Relaxed point defects in Tm2TiO5 (Pnma)

Each is one defect in a periodic cell, named by the atoms that it adds and removes. Nearby atoms may have rearranged, and its site needn't be the most stable one. Unless it was free, the lattice is the bulk crystal's, which may come from another functional.

One interstitial O atom (O61Ti12Tm24, charge -2), loosely relaxed in r2SCAN:
97
Lattice="10.1788 0 0 0 10.8595 0 0 0 11.119" pbc="T T T"
O 2.264 0.876 0.544
O 2.285 4.525 0.546
O 2.261 8.173 0.542
Tm 3.655 2.696 0.604
Tm 3.653 6.356 0.604
Tm 3.784 9.954 0.703
O 5.05 0.913 1.197
O 5.016 4.526 1.183
O 5.049 8.137 1.197
O 7.799 0.911 1.298
Ti 8.457 2.724 1.307
O 7.758 4.527 1.277
Ti 8.456 6.329 1.308
O 7.797 8.142 1.298
Ti 8.474 9.956 1.345
O 0.009 2.716 1.729
O 0.007 6.337 1.733
O 10.153 9.954 1.947
Tm 1.233 0.895 2.55
Tm 1.244 4.526 2.519
O 2.542 2.708 2.584
O 2.542 6.343 2.586
Tm 1.233 8.155 2.552
O 2.554 9.955 2.597
O 7.589 2.728 3
O 7.588 6.325 3
O 7.57 9.956 3.014
Tm 6.305 0.913 3.084
Tm 6.28 4.527 3.06
Tm 6.304 8.139 3.085
O 5.089 2.707 3.909
O 5.088 6.345 3.911
O 5.087 9.955 3.906
O 2.665 0.903 4.341
Ti 3.352 2.7 4.306
O 2.688 4.525 4.323
O 10.117 4.524 4.337
Ti 3.351 6.352 4.31
O 2.665 8.147 4.343
Ti 3.349 9.953 4.326
O 10.125 0.926 4.424
O 10.126 8.126 4.431
Tm 8.798 2.728 4.918
Tm 8.798 6.324 4.918
Tm 8.814 9.956 4.927
O 7.402 0.918 5.041
O 7.359 4.527 5.037
O 7.402 8.135 5.041
O 2.791 2.701 6.118
O 2.787 6.349 6.121
O 2.795 9.954 6.119
Tm 1.372 4.523 6.192
Tm 1.336 0.919 6.32
Tm 1.325 8.13 6.341
O 0.033 2.799 6.659
O 0.031 6.243 6.656
O 0.043 9.962 6.703
O 7.501 2.726 6.818
O 7.503 6.327 6.818
O 7.466 9.956 6.796
Ti 6.851 0.901 6.879
Ti 6.784 4.527 6.863
Ti 6.853 8.151 6.879
O 5.113 0.946 7.262
O 5.055 4.525 7.272
O 5.116 8.106 7.262
Tm 3.819 2.69 8.129
O 2.548 4.523 8.119
Tm 3.822 6.358 8.13
Tm 4.005 9.955 8.056
O 2.61 0.837 8.157
O 2.622 8.214 8.16
O 7.664 0.895 8.583
Tm 8.96 2.745 8.576
O 7.568 4.527 8.578
Tm 8.962 6.309 8.575
O 7.667 8.158 8.584
Tm 9.147 9.956 8.741
O 0.123 7.927 8.914
O 0.109 1.131 8.958
O 10.156 4.527 9.394
Ti 1.666 0.655 9.846
Ti 1.719 4.525 9.827
Ti 1.668 8.4 9.842
O 2.384 2.704 9.877
O 2.382 6.342 9.875
O 2.882 9.955 9.884
O 5.155 2.713 9.977
O 5.156 6.339 9.979
O 5.354 9.956 9.953
O 0.557 9.949 10.238
Tm 6.516 0.895 10.496
Tm 6.457 4.526 10.506
Tm 6.515 8.158 10.495
O 7.927 2.721 10.614
O 7.932 6.333 10.613
O 7.945 9.957 10.655

One interstitial O atom (O61Ti12Tm24, charge +2), loosely relaxed in r2SCAN:
97
Lattice="10.1788 0 0 0 10.8595 0 0 0 11.119" pbc="T T T"
O 1.191 9.537 0.271
O 2.345 0.956 0.515
O 2.325 4.533 0.515
O 1.678 8.204 0.525
Tm 3.726 2.741 0.628
Tm 3.83 6.232 0.686
Tm 3.829 10.07 0.72
O 4.922 8.152 1.134
O 5.064 0.921 1.178
O 5.068 4.531 1.174
O 7.785 0.896 1.257
Ti 8.476 2.716 1.298
O 7.794 4.527 1.265
Ti 8.44 6.334 1.309
O 7.688 8.148 1.258
Ti 8.393 9.941 1.285
O 0.033 2.713 1.704
O 10.154 6.34 1.806
O 10.161 9.901 1.793
Tm 1.26 0.942 2.531
Tm 1.225 4.534 2.509
O 2.54 6.389 2.53
O 2.559 2.733 2.563
O 2.513 9.914 2.557
Tm 1.157 8.102 2.725
O 7.648 2.712 2.998
O 7.601 6.343 3.003
O 7.619 9.953 2.998
Tm 6.333 0.925 3.076
Tm 6.336 4.516 3.074
Tm 6.292 8.142 3.07
O 5.088 6.336 3.838
O 5.084 9.962 3.808
O 5.114 2.722 3.866
O 2.707 0.913 4.283
Ti 3.381 2.731 4.276
O 2.691 4.544 4.288
Ti 3.365 6.339 4.28
Ti 3.359 9.96 4.263
O 10.156 0.896 4.38
O 10.146 4.52 4.391
O 2.661 8.145 4.356
O 10.096 8.149 4.474
Tm 8.838 2.72 4.919
Tm 8.795 6.313 4.926
Tm 8.793 9.972 4.945
O 7.406 0.912 5.035
O 7.398 4.515 5.034
O 7.378 8.151 5.027
O 2.811 2.716 6.098
O 2.815 6.337 6.098
O 2.813 9.976 6.079
Tm 1.391 0.906 6.198
Tm 1.387 4.534 6.199
Tm 1.356 8.147 6.235
O 0.083 2.71 6.739
O 0.053 6.303 6.709
O 0.051 9.993 6.724
Ti 6.84 0.936 6.842
O 7.538 2.719 6.811
Ti 6.821 4.507 6.843
O 7.484 6.322 6.811
Ti 6.83 8.138 6.832
O 7.477 9.965 6.822
O 5.098 0.949 7.229
O 5.094 8.136 7.22
O 5.086 4.514 7.259
Tm 4.012 9.979 7.963
Tm 3.881 2.734 8.066
Tm 3.933 6.331 8.051
O 2.635 8.195 8.091
O 2.609 0.824 8.183
O 2.579 4.589 8.156
O 7.661 0.923 8.556
Tm 8.99 2.718 8.607
O 7.647 4.502 8.552
Tm 8.923 6.313 8.568
O 7.624 8.146 8.554
Tm 8.932 9.967 8.57
O 0.016 8.11 9.075
O 0.019 0.894 9.431
O 0.004 4.556 9.419
Ti 1.672 8.103 9.637
Ti 1.745 0.97 9.834
O 2.381 2.747 9.826
Ti 1.73 4.567 9.83
O 2.434 6.425 9.948
O 5.122 9.994 9.939
O 5.147 2.72 9.954
O 5.166 6.308 9.953
O 2.423 9.879 9.999
Tm 6.497 0.937 10.464
Tm 6.518 4.516 10.472
Tm 6.457 8.13 10.459
O 7.912 2.715 10.6
O 7.915 6.352 10.595
O 7.884 9.942 10.592

One interstitial O atom (O61Ti12Tm24, charge -1, atomic moments summing to 0.9 μB), loosely relaxed in r2SCAN:
97
Lattice="10.1788 0 0 0 10.8595 0 0 0 11.119" pbc="T T T"
O 2.302 0.921 0.504
O 2.303 4.511 0.504
O 2.271 8.146 0.484
Tm 3.748 2.715 0.613
Tm 3.677 6.309 0.627
Tm 3.676 9.985 0.626
O 9.398 8.146 1.012
O 5.039 0.895 1.16
O 5.037 4.536 1.158
O 4.904 8.147 1.209
O 7.175 8.144 1.202
O 7.772 0.909 1.254
Ti 8.469 2.716 1.297
O 7.772 4.525 1.255
Ti 8.493 6.462 1.284
Ti 8.495 9.827 1.283
O 0.031 2.716 1.727
O 10.14 6.041 1.912
O 10.142 10.251 1.909
Tm 1.033 8.146 2.359
Tm 1.252 0.952 2.534
O 2.636 2.717 2.545
Tm 1.251 4.481 2.535
O 2.515 6.353 2.54
O 2.515 9.939 2.54
Tm 6.363 0.89 3.019
O 7.648 2.717 3.01
Tm 6.362 4.543 3.019
O 7.629 6.4 2.986
O 7.63 9.891 2.984
Tm 6.228 8.146 3.158
O 5.15 2.716 3.86
O 5.09 6.31 3.865
O 5.091 9.981 3.865
Ti 3.344 6.344 4.238
Ti 3.344 9.948 4.238
O 2.707 0.915 4.301
Ti 3.419 2.717 4.263
O 2.707 4.518 4.301
O 2.707 8.146 4.305
O 10.157 0.954 4.44
O 10.157 4.477 4.441
O 10.14 8.146 4.374
Tm 8.825 2.716 4.927
Tm 8.846 6.322 4.876
Tm 8.845 9.969 4.877
O 7.406 0.89 5.021
O 7.405 4.542 5.02
O 7.406 8.147 5.039
O 2.831 2.716 6.081
O 2.798 6.332 6.071
O 2.798 9.96 6.071
Tm 1.401 0.918 6.194
Tm 1.401 4.515 6.194
Tm 1.391 8.146 6.176
O 0.072 6.328 6.703
O 0.072 9.963 6.703
Ti 6.837 0.899 6.833
O 0.074 2.717 6.76
O 7.505 2.716 6.803
Ti 6.837 4.533 6.833
O 7.526 6.336 6.805
Ti 6.851 8.146 6.834
O 7.526 9.956 6.806
O 5.101 0.9 7.232
O 5.101 4.533 7.232
O 5.123 8.146 7.283
Tm 3.876 6.327 8.04
Tm 3.876 9.966 8.041
O 2.59 0.915 8.116
Tm 3.903 2.716 8.059
O 2.59 4.518 8.116
O 2.604 8.146 8.099
O 7.657 0.906 8.545
O 7.657 4.527 8.545
O 7.687 8.146 8.529
Tm 8.96 2.716 8.605
Tm 8.982 6.33 8.597
Tm 8.982 9.962 8.597
O 0.036 8.146 9.272
O 0.008 0.913 9.397
O 0.008 4.519 9.396
Ti 1.739 0.918 9.814
O 2.434 2.717 9.839
Ti 1.739 4.516 9.814
O 2.398 6.33 9.833
Ti 1.736 8.146 9.78
O 2.398 9.962 9.833
O 5.172 2.718 9.938
O 5.129 6.326 9.93
O 5.13 9.965 9.931
Tm 6.413 8.145 10.325
Tm 6.52 0.897 10.508
Tm 6.521 4.537 10.508
O 7.913 2.717 10.585
O 7.905 6.35 10.572
O 7.903 9.942 10.573

One interstitial O atom (O61Ti12Tm24, charge +1, atomic moments summing to 0.9 μB), loosely relaxed in r2SCAN:
97
Lattice="10.1788 0 0 0 10.8595 0 0 0 11.119" pbc="T T T"
O 0.923 8.245 0.411
O 2.315 0.908 0.512
O 2.316 4.558 0.512
Tm 3.707 2.735 0.618
O 2.288 8.168 0.604
Tm 3.813 6.253 0.672
Tm 3.815 10.072 0.666
O 4.96 8.16 1.147
O 5.045 0.935 1.172
O 5.044 4.532 1.174
O 7.759 0.929 1.263
Ti 8.463 2.738 1.302
O 7.76 4.543 1.265
Ti 8.434 6.346 1.319
O 7.739 8.165 1.278
Ti 8.429 9.986 1.317
O 0.02 2.732 1.7
O 10.139 6.308 1.846
O 10.131 10.024 1.868
Tm 1.229 0.934 2.517
O 2.557 2.737 2.548
Tm 1.223 4.534 2.515
O 2.519 6.378 2.555
O 2.516 9.941 2.55
Tm 1.137 8.153 2.694
O 7.635 2.733 3.005
O 7.583 6.351 3.006
O 7.578 9.976 3.002
Tm 6.31 0.937 3.076
Tm 6.312 4.53 3.076
Tm 6.286 8.162 3.069
O 5.076 6.351 3.841
O 5.074 9.975 3.843
O 5.104 2.734 3.868
O 2.686 0.929 4.283
Ti 3.369 2.74 4.267
O 2.682 4.546 4.285
Ti 3.349 6.356 4.274
O 2.646 8.164 4.346
Ti 3.345 9.977 4.27
O 10.133 0.946 4.387
O 10.133 4.52 4.386
O 10.09 8.157 4.449
Tm 8.824 2.733 4.925
Tm 8.789 6.325 4.922
Tm 8.793 9.999 4.916
O 7.383 0.93 5.04
O 7.382 4.534 5.041
O 7.377 8.165 5.034
O 2.809 2.735 6.083
O 2.803 6.337 6.087
O 2.802 9.99 6.083
Tm 1.381 0.925 6.19
Tm 1.378 4.542 6.191
Tm 1.336 8.163 6.233
O 0.073 2.731 6.744
O 0.046 6.305 6.691
O 0.045 10.017 6.69
O 7.523 2.734 6.822
O 7.49 6.346 6.82
Ti 6.83 8.167 6.845
O 7.494 9.983 6.819
Ti 6.826 0.942 6.851
Ti 6.826 4.529 6.851
O 5.093 0.941 7.263
O 5.091 4.526 7.26
O 5.104 8.164 7.252
Tm 3.932 6.33 8.044
O 2.658 8.165 8.028
Tm 3.931 9.998 8.042
O 2.577 0.902 8.136
Tm 3.873 2.734 8.069
O 2.578 4.571 8.142
O 7.657 0.935 8.557
Tm 8.991 2.732 8.612
O 7.656 4.529 8.557
Tm 8.951 6.342 8.57
O 7.639 8.162 8.563
Tm 8.953 9.98 8.57
O 0.09 8.157 8.953
O 0.012 0.896 9.41
O 0.01 4.563 9.41
Ti 1.742 8.166 9.598
Ti 1.739 0.909 9.821
Ti 1.736 4.56 9.823
O 2.38 2.734 9.852
O 2.42 6.419 9.894
O 2.436 9.917 9.884
O 5.155 2.731 9.951
O 5.171 6.322 9.958
O 5.177 9.999 9.957
Tm 6.51 0.937 10.47
Tm 6.509 4.528 10.47
Tm 6.486 8.162 10.478
O 7.92 2.734 10.601
O 7.94 6.367 10.6
O 7.944 9.958 10.599

One interstitial O atom (O121Ti24Tm48), loosely relaxed in r2SCAN:
193
Lattice="-10.1788 -10.8595 0 10.1788 -10.8595 0 -10.1788 0 11.119" pbc="T T T"
O 2.296 -17.182 0.508
O -7.707 -13.574 0.494
O 2.297 -13.575 0.51
O 2.295 -9.969 0.508
O -7.927 -9.894 0.496
O 2.252 -6.395 0.497
Tm 3.719 -15.377 0.626
Tm 3.718 -11.773 0.626
Tm -6.552 -11.619 0.564
Tm 3.717 -8.183 0.622
Tm -6.462 -8.106 0.621
Tm 3.627 -4.669 0.564
O -5.168 -17.244 1.168
O 5.046 -13.575 1.173
O 5.044 -9.967 1.174
O -5.168 -9.905 1.168
O -5.134 -6.323 1.174
Ti -1.731 -18.992 1.301
O -2.437 -17.191 1.272
Ti -1.709 -15.388 1.312
O -4.807 -14.317 1.313
O -2.258 -13.574 1.301
O -4.801 -12.824 1.311
Ti -1.709 -11.76 1.312
O -2.439 -9.958 1.272
O 7.783 -9.951 1.271
Ti -1.733 -8.157 1.303
O -2.395 -6.337 1.272
Ti -1.708 -4.523 1.297
O -2.398 -2.714 1.265
Ti -1.709 -0.904 1.297
O 0.004 -18.991 1.709
O 0.033 -15.411 1.693
O -10.143 -11.776 1.675
O 0.032 -11.739 1.692
O 0.003 -8.159 1.71
O 0.036 -4.512 1.675
Tm 1.231 -17.195 2.501
O -7.62 -15.41 2.535
Tm -8.903 -13.575 2.482
Tm 1.224 -13.576 2.495
O -7.619 -11.742 2.535
Tm 1.23 -9.957 2.501
Tm -8.962 -9.945 2.51
Tm 1.215 -6.347 2.51
O 2.544 -15.383 2.551
O 2.544 -11.77 2.551
O -7.639 -8.145 2.55
O 2.539 -8.148 2.55
O -2.559 -18.997 3.01
O -2.504 -15.401 3.043
O -2.504 -11.748 3.043
O -2.561 -8.152 3.011
O -2.543 -4.524 3.001
O -2.543 -0.905 3.001
Tm -3.866 -17.179 3.068
Tm -3.867 -9.97 3.069
Tm 6.321 -9.953 3.06
Tm -3.857 -6.336 3.06
Tm -3.855 -2.715 3.058
Tm -3.771 -13.574 3.179
O -5.071 -19.003 3.866
O 5.112 -11.767 3.859
O -5.071 -8.148 3.867
O -5.067 -4.524 3.859
O -5.046 -15.405 3.986
O -5.046 -11.748 3.987
O -7.499 -17.2 4.289
Ti -6.799 -15.397 4.266
O -7.47 -13.577 4.262
O 2.697 -13.578 4.286
Ti -6.798 -11.762 4.267
Ti 3.374 -11.771 4.256
O -7.498 -9.956 4.29
O 2.696 -9.958 4.287
Ti -6.808 -8.151 4.259
Ti 3.37 -8.148 4.259
O -7.483 -6.338 4.287
Ti -6.805 -4.528 4.256
O -0.034 -17.201 4.393
O -10.207 -13.574 4.361
O -0.024 -13.575 4.393
O -10.229 -9.958 4.379
O -0.035 -9.948 4.393
O -0.051 -6.331 4.379
Tm -11.548 -11.767 4.926
Tm -11.553 -8.146 4.929
Tm -1.375 -8.141 4.93
Tm -1.37 -4.52 4.926
Tm -1.343 -15.399 4.953
Tm -1.343 -11.75 4.954
O -12.963 -9.958 5.042
O -2.785 -6.328 5.043
O -2.781 -2.713 5.041
O -2.774 -17.197 5.055
O -2.718 -13.574 5.093
O -2.775 -9.95 5.056
O -7.383 -18.999 6.07
O -7.386 -15.38 6.068
O -7.385 -11.772 6.069
O 2.792 -11.765 6.066
O -7.382 -8.153 6.07
O -7.387 -4.527 6.067
Tm -8.8 -17.19 6.185
Tm -8.793 -13.575 6.171
Tm 1.395 -13.575 6.183
Tm -8.799 -9.96 6.185
Tm 1.389 -9.944 6.181
Tm -8.789 -6.347 6.182
O -10.127 -15.377 6.728
O -10.127 -11.772 6.728
O -10.126 -8.155 6.732
O 0.052 -8.135 6.731
O -2.664 -15.386 6.847
O -12.859 -11.767 6.826
O -2.665 -11.76 6.848
O 0.073 -11.762 6.751
O -12.861 -8.148 6.829
O -2.684 -8.137 6.83
O -10.105 -4.528 6.752
O -2.68 -4.517 6.826
Ti -3.356 -17.191 6.86
Ti -13.546 -13.571 6.854
Ti -3.337 -13.573 6.889
Ti -13.543 -9.955 6.852
Ti -3.357 -9.953 6.86
Ti -3.365 -6.327 6.852
O -15.283 -9.947 7.232
O -5.105 -6.34 7.235
O -5.107 -2.714 7.229
O -5.095 -17.185 7.251
O -5.078 -13.574 7.268
O -5.095 -9.962 7.252
Tm -6.3 -18.987 8.048
Tm -16.491 -11.752 8.043
Tm -6.301 -8.161 8.05
Tm -6.313 -4.536 8.045
O -7.618 -20.794 8.099
O -7.619 -17.178 8.101
Tm -6.3 -15.378 8.054
O -7.618 -13.574 8.102
Tm -6.301 -11.77 8.054
O -7.62 -9.97 8.103
O -7.619 -6.354 8.101
O -7.61 -2.714 8.124
Tm -11.407 -15.378 8.62
O -12.729 -13.573 8.577
O -2.504 -13.574 8.583
Tm -11.407 -11.768 8.62
Tm -1.205 -11.755 8.629
O -12.723 -9.962 8.566
O -2.529 -9.948 8.569
Tm -11.412 -8.16 8.614
Tm -1.233 -8.127 8.613
O -12.708 -6.338 8.569
O -2.543 -6.324 8.566
Tm -11.383 -4.532 8.63
O -10.187 -17.181 9.411
O -10.186 -13.574 9.414
O -10.19 -9.968 9.412
O -0.025 -9.919 9.402
O -10.205 -6.368 9.405
O -10.169 -2.713 9.457
Ti -8.472 -20.768 9.788
O -7.762 -18.977 9.829
Ti -8.45 -17.175 9.811
O -7.755 -15.376 9.844
Ti -8.449 -13.573 9.812
O -7.757 -11.772 9.844
O -18.015 -11.729 9.827
Ti -8.453 -9.972 9.812
O -7.765 -8.171 9.83
Ti -8.473 -6.378 9.791
O -7.837 -4.558 9.828
Ti -8.426 -2.712 9.823
O -5.025 -15.38 9.943
O -5.026 -11.768 9.943
O -15.252 -11.734 9.897
O -5.035 -8.159 9.936
O -15.213 -8.13 9.935
O -5.073 -4.552 9.898
Tm -13.856 -13.574 10.51
Tm -3.703 -13.574 10.493
Tm -13.899 -9.96 10.491
Tm -3.702 -9.952 10.489
Tm -13.881 -6.336 10.49
Tm -3.72 -6.329 10.493
O -12.478 -15.38 10.609
O -12.477 -11.767 10.609
O -2.285 -11.759 10.607
O -12.475 -8.153 10.606
O -2.296 -8.135 10.605
O -12.464 -4.528 10.608

One interstitial O atom (O61Ti12Tm24, charge +2), loosely relaxed in HSE06:
97
Lattice="10.1788 0 0 0 10.8595 0 0 0 11.119" pbc="T T T"
O 1.299 9.5 0.054
O 2.356 0.947 0.494
O 2.324 4.534 0.497
O 1.835 8.232 0.48
Tm 3.731 2.742 0.634
Tm 3.837 6.237 0.677
Tm 3.882 10.072 0.754
O 4.951 8.151 1.149
O 5.077 0.93 1.189
O 5.061 4.538 1.177
O 7.779 0.91 1.285
Ti 8.464 2.721 1.312
O 7.782 4.529 1.275
Ti 8.431 6.338 1.321
O 7.706 8.147 1.287
Ti 8.4 9.957 1.355
O 0.01 2.716 1.701
O 10.139 6.351 1.781
O 10.062 9.947 1.975
Tm 1.218 0.917 2.523
Tm 1.223 4.539 2.498
O 2.525 6.396 2.517
O 2.502 9.925 2.532
O 2.539 2.731 2.561
Tm 1.122 8.138 2.679
O 7.633 2.724 3.01
O 7.592 6.335 3.011
O 7.539 9.959 3.016
Tm 6.323 0.938 3.094
Tm 6.329 4.52 3.088
Tm 6.289 8.135 3.083
O 5.055 6.34 3.845
O 5.04 9.962 3.812
O 5.077 2.725 3.868
Ti 3.331 9.961 4.243
O 2.682 0.908 4.273
Ti 3.357 2.724 4.266
O 2.686 4.547 4.284
Ti 3.34 6.349 4.261
O 2.628 8.153 4.328
O 10.162 0.928 4.417
O 10.148 4.524 4.387
O 10.104 8.133 4.473
Tm 8.848 2.728 4.926
Tm 8.803 6.308 4.93
Tm 8.809 9.975 4.912
O 7.419 0.917 5.042
O 7.389 4.518 5.049
O 7.395 8.146 5.036
O 2.806 2.699 6.094
O 2.81 6.356 6.086
O 2.817 9.974 6.067
Tm 1.377 0.898 6.2
Tm 1.387 4.536 6.196
Tm 1.348 8.154 6.22
O 0.051 6.298 6.709
O 0.038 9.989 6.716
Ti 6.863 0.939 6.834
O 0.086 2.717 6.75
O 7.55 2.721 6.819
Ti 6.829 4.505 6.847
O 7.491 6.317 6.82
Ti 6.853 8.133 6.827
O 7.471 9.966 6.825
O 5.125 0.961 7.193
O 5.121 8.118 7.184
O 5.103 4.509 7.253
Tm 4.091 9.979 7.887
Tm 3.955 6.32 8.03
Tm 3.897 2.725 8.057
O 2.592 4.578 8.142
O 2.665 8.235 8.118
O 2.652 0.756 8.254
O 7.664 0.918 8.554
Tm 8.985 2.721 8.615
O 7.643 4.501 8.557
Tm 8.913 6.303 8.574
O 7.63 8.148 8.555
Tm 8.929 9.965 8.589
O 0.03 8.068 9.052
O 0.035 0.918 9.421
O 0.022 4.556 9.42
Ti 1.672 8.006 9.597
Ti 1.743 1.03 9.836
O 2.393 2.761 9.806
Ti 1.736 4.556 9.814
O 2.447 6.381 9.906
O 5.079 9.993 9.938
O 5.145 2.72 9.96
O 5.167 6.312 9.953
O 2.254 9.852 10.115
Tm 6.518 0.929 10.48
Tm 6.516 4.514 10.482
Tm 6.481 8.144 10.481
O 7.91 2.713 10.616
O 7.91 6.354 10.61
O 7.903 9.947 10.615

One interstitial O atom (O61Ti12Tm24, charge +1, atomic moments summing to 0.9 μB), loosely relaxed in HSE06:
97
Lattice="10.1788 0 0 0 10.8595 0 0 0 11.119" pbc="T T T"
O 0.906 8.212 0.379
O 2.319 0.905 0.498
O 2.321 4.561 0.497
Tm 3.706 2.733 0.609
O 2.217 8.16 0.576
Tm 3.825 6.25 0.66
Tm 3.824 10.077 0.659
O 4.961 8.164 1.137
O 5.047 0.931 1.171
O 5.049 4.539 1.171
O 7.753 0.929 1.285
Ti 8.452 2.734 1.317
O 7.758 4.54 1.283
Ti 8.421 6.344 1.34
O 7.729 8.164 1.299
Ti 8.417 9.986 1.344
O 10.173 2.733 1.704
O 10.106 6.312 1.874
O 10.094 10.029 1.899
Tm 1.224 0.932 2.514
O 2.544 2.736 2.542
Tm 1.223 4.539 2.512
O 2.503 6.386 2.548
O 2.499 9.937 2.546
Tm 1.116 8.16 2.691
O 7.621 2.734 3.016
O 7.563 6.349 3.017
O 7.557 9.979 3.018
Tm 6.305 0.94 3.086
Tm 6.308 4.53 3.085
Tm 6.28 8.162 3.079
O 5.048 6.353 3.843
O 5.045 9.975 3.844
O 5.079 2.734 3.87
O 2.68 0.924 4.271
Ti 3.356 2.734 4.256
O 2.68 4.545 4.271
Ti 3.332 6.354 4.262
O 2.622 8.163 4.345
Ti 3.329 9.972 4.262
O 10.136 0.95 4.396
O 10.135 4.523 4.393
O 10.084 8.163 4.457
Tm 8.83 2.734 4.936
Tm 8.786 6.325 4.93
Tm 8.786 10.004 4.928
O 7.372 8.163 5.045
O 7.384 0.932 5.053
O 7.383 4.537 5.054
O 2.815 2.734 6.071
O 2.803 6.332 6.075
O 2.802 9.995 6.075
Tm 1.382 0.931 6.18
Tm 1.382 4.54 6.179
Tm 1.328 8.163 6.228
O 0.073 2.737 6.744
O 0.043 6.298 6.685
O 0.043 10.028 6.684
O 7.533 2.734 6.833
O 7.496 6.344 6.831
O 7.496 9.983 6.829
Ti 6.84 0.941 6.86
Ti 6.84 4.528 6.86
Ti 6.843 8.163 6.853
O 5.117 0.942 7.253
O 5.116 4.53 7.254
O 5.13 8.163 7.251
Tm 3.944 6.325 8.032
O 2.677 8.163 8.013
Tm 3.943 10.004 8.031
O 2.597 0.901 8.134
Tm 3.878 2.734 8.063
O 2.597 4.569 8.137
O 7.674 0.936 8.56
Tm 8.996 2.732 8.616
O 7.673 4.53 8.561
Tm 8.96 6.346 8.573
O 7.66 8.163 8.566
Tm 8.961 9.98 8.573
O 0.123 8.159 8.906
O 0.04 0.899 9.409
O 0.037 4.566 9.41
Ti 1.762 8.163 9.564
Ti 1.754 0.907 9.809
O 2.385 2.733 9.84
Ti 1.752 4.558 9.811
O 2.434 6.425 9.874
O 2.443 9.905 9.868
O 5.156 2.733 9.953
O 5.176 6.321 9.96
O 5.179 10.005 9.959
Tm 6.518 0.936 10.478
Tm 6.517 4.531 10.48
Tm 6.503 8.163 10.488
O 7.922 2.732 10.616
O 7.944 6.368 10.617
O 7.946 9.96 10.616

One interstitial O atom (O61Ti12Tm24), loosely relaxed in HSE06:
97
Lattice="10.1788 0 0 0 10.8595 0 0 0 11.119" pbc="T T T"
O 2.244 0.97 0.481
O 2.245 4.502 0.481
O 2.454 8.165 0.482
Tm 3.708 2.736 0.611
Tm 3.621 6.218 0.564
Tm 3.622 10.114 0.565
O 5.009 0.974 1.158
O 5.01 4.503 1.161
O 7.745 0.925 1.285
Ti 8.423 2.734 1.314
O 7.744 4.544 1.285
Ti 8.463 6.353 1.322
O 5.364 7.435 1.314
O 7.917 8.164 1.308
O 5.372 8.9 1.315
Ti 8.464 9.976 1.322
O 10.146 2.734 1.717
O 0.018 6.337 1.68
O 0.019 9.992 1.679
Tm 1.211 0.935 2.509
Tm 1.211 4.535 2.51
O 2.544 6.336 2.536
Tm 1.258 8.164 2.485
O 2.545 9.993 2.537
O 2.524 2.734 2.552
O 7.599 2.733 3.016
O 7.663 6.34 3.04
O 7.665 9.99 3.041
Tm 6.308 0.912 3.07
Tm 6.308 4.556 3.071
Tm 6.405 8.164 3.18
O 5.083 2.733 3.871
O 5.105 6.334 3.965
O 5.105 9.993 3.965
Ti 3.36 2.734 4.25
O 2.685 0.927 4.281
O 2.687 4.542 4.281
Ti 3.371 6.348 4.256
O 2.716 8.165 4.253
Ti 3.372 9.981 4.257
O 10.137 0.928 4.394
O 10.136 4.542 4.394
O 10.169 8.165 4.379
Tm 8.791 2.733 4.942
Tm 8.827 6.343 4.959
Tm 8.826 9.988 4.961
O 7.394 0.924 5.069
O 7.395 4.546 5.069
O 7.45 8.164 5.1
O 2.792 2.734 6.057
O 2.786 6.362 6.052
O 2.784 9.968 6.053
Tm 1.381 0.931 6.177
Tm 1.382 4.541 6.176
Tm 1.39 8.164 6.169
O 0.04 2.735 6.727
O 0.056 6.357 6.744
O 0.056 9.975 6.744
O 7.477 2.735 6.845
Ti 6.816 0.921 6.868
Ti 6.817 4.549 6.867
O 7.5 6.356 6.857
Ti 6.835 8.164 6.897
O 7.499 9.973 6.858
O 5.09 0.924 7.24
O 5.09 4.548 7.239
O 5.108 8.164 7.252
Tm 3.876 2.736 8.041
Tm 3.871 6.349 8.042
Tm 3.87 9.982 8.043
O 2.561 0.928 8.097
O 2.561 4.544 8.096
O 2.574 8.165 8.123
O 7.638 0.921 8.572
Tm 8.928 2.735 8.616
O 7.637 4.549 8.572
Tm 8.96 6.348 8.635
O 7.655 8.164 8.596
Tm 8.959 9.982 8.636
O 10.163 0.948 9.399
O 10.163 4.525 9.399
O 0.022 8.164 9.447
Ti 1.703 0.951 9.776
O 2.405 2.736 9.804
Ti 1.703 4.521 9.776
O 2.341 6.33 9.824
Ti 1.75 8.165 9.807
O 2.338 10 9.825
O 5.133 2.736 9.932
O 5.102 6.334 9.909
O 5.102 9.997 9.909
Tm 6.459 0.922 10.498
Tm 6.46 4.55 10.499
Tm 6.51 8.164 10.517
O 7.873 2.734 10.62
O 7.883 6.355 10.626
O 7.882 9.975 10.625
